Relaxed point defects in CoSi2 (Fm-3m)

Each is one defect in a periodic cell, named by the atoms that it adds and removes. Nearby atoms may have rearranged, and its site needn't be the most stable one. Unless it was free, the lattice is the bulk crystal's, which may come from another functional.

Na in place of one Co atom (Co19NaSi40), relaxed in r2SCAN:
60
Lattice="-2.6575 5.315 7.9724 7.9724 5.315 2.6575 2.6575 5.315 -7.9724" pbc="T T T"
Si 4.17 6.811 -6.459
Si 6.597 9.302 -3.983
Si 1.325 3.987 -3.945
Si 1.325 6.642 -3.945
Si 3.989 6.643 -3.939
Si 9.116 9.134 -3.803
Co 2.651 5.315 -2.653
Co 5.315 7.972 -2.657
Co 7.966 10.63 -2.648
Si 1.514 9.134 -1.512
Si 6.64 6.643 -1.376
Si 1.33 4.014 -1.32
Si 3.982 3.988 -1.33
Si 1.33 6.616 -1.32
Si 3.982 6.642 -1.33
Si 4.033 9.302 -1.332
Si 6.642 9.303 -1.324
Si 6.642 11.957 -1.324
Na 0 0 0
Co 2.65 2.643 -0.001
Co 0 5.315 0
Co 5.305 5.315 -0.006
Co 2.65 7.987 -0.001
Co 7.972 7.958 0.007
Co 5.32 10.63 0.006
Co 7.972 13.302 0.007
Si 6.46 6.811 1.144
Si 1.32 4.014 1.33
Si 3.945 3.987 1.325
Si 1.32 6.616 1.33
Si 3.945 6.642 1.325
Si 4.027 9.302 1.333
Si 6.652 9.329 1.327
Si 6.652 11.931 1.327
Si 4.027 11.957 1.333
Si 1.512 9.134 1.514
Co 0.001 2.643 2.65
Co 2.653 5.315 2.651
Co 0.001 7.987 2.65
Co 5.322 7.958 2.658
Co 2.667 10.63 2.664
Co 5.322 13.302 2.658
Si 1.33 3.988 3.982
Si 1.33 6.642 3.982
Si 3.939 6.643 3.989
Si 1.332 9.302 4.033
Si 3.99 9.303 3.988
Si 6.642 9.329 3.978
Si 6.642 11.931 3.978
Si 3.99 11.957 3.988
Si 6.459 6.811 4.17
Co 0.006 5.315 5.305
Co 2.657 7.972 5.315
Co 5.321 10.63 5.31
Si -1.144 6.811 6.46
Si 1.376 6.643 6.64
Si 3.983 9.302 6.597
Si 6.648 9.302 6.603
Si 6.648 11.957 6.603
Si 3.803 9.134 9.116

Na in place of one Si atom (Co20NaSi39), relaxed in r2SCAN:
60
Lattice="-2.6575 5.315 7.9724 7.9724 5.315 2.6575 2.6575 5.315 -7.9724" pbc="T T T"
Na 3.986 6.644 -6.644
Si 6.646 9.309 -3.978
Si 9.311 9.308 -3.958
Si 3.981 6.638 -3.905
Co 2.633 5.292 -2.64
Co 5.333 7.974 -2.649
Co 7.964 10.628 -2.639
Si 1.3 3.979 -1.319
Si 4.004 3.999 -1.346
Si 1.323 6.643 -1.332
Si 3.99 6.633 -1.338
Si 6.644 6.637 -1.329
Si 1.346 9.294 -1.332
Si 3.994 9.294 -1.331
Si 6.644 9.301 -1.329
Si 9.293 9.294 -1.327
Si 6.644 11.966 -1.329
Si 9.297 11.953 -1.319
Co 2.717 2.713 -0.053
Co 5.314 5.308 -0.001
Co 2.666 7.949 -0.02
Co 7.954 7.974 -0.008
Co 5.323 10.628 -0.018
Co 7.971 13.294 0.001
Si 3.989 3.993 1.346
Si 1.329 4.063 1.329
Si 1.329 6.644 1.329
Si 3.99 6.644 1.323
Si 6.634 6.649 1.324
Si 1.329 9.225 1.329
Si 3.977 9.308 1.3
Si 6.642 9.309 1.321
Si 4.068 11.965 1.334
Si 6.635 11.969 1.325
Co 5.297 7.996 2.633
Co 7.953 10.653 2.649
Co -0.06 2.713 2.71
Co 2.677 5.338 2.666
Co -0.009 7.949 2.677
Co 2.71 10.574 2.717
Co 5.333 13.311 2.682
Si 1.357 3.979 3.977
Si 1.335 6.643 3.99
Si 6.562 6.65 3.981
Si 3.995 6.654 3.99
Si 1.311 9.294 3.989
Si 4.003 9.288 4.004
Si 6.641 9.308 3.969
Si 3.996 11.964 3.991
Si 6.64 11.959 3.992
Co 0.025 5.292 5.297
Co 2.659 7.979 5.314
Co 5.316 10.623 5.316
Si -1.323 6.638 6.562
Si 1.333 6.638 6.634
Si 3.986 9.301 6.644
Si 6.626 9.314 6.661
Si 6.64 11.948 6.653
Si 3.969 9.288 9.283
Co 5.262 10.574 10.57
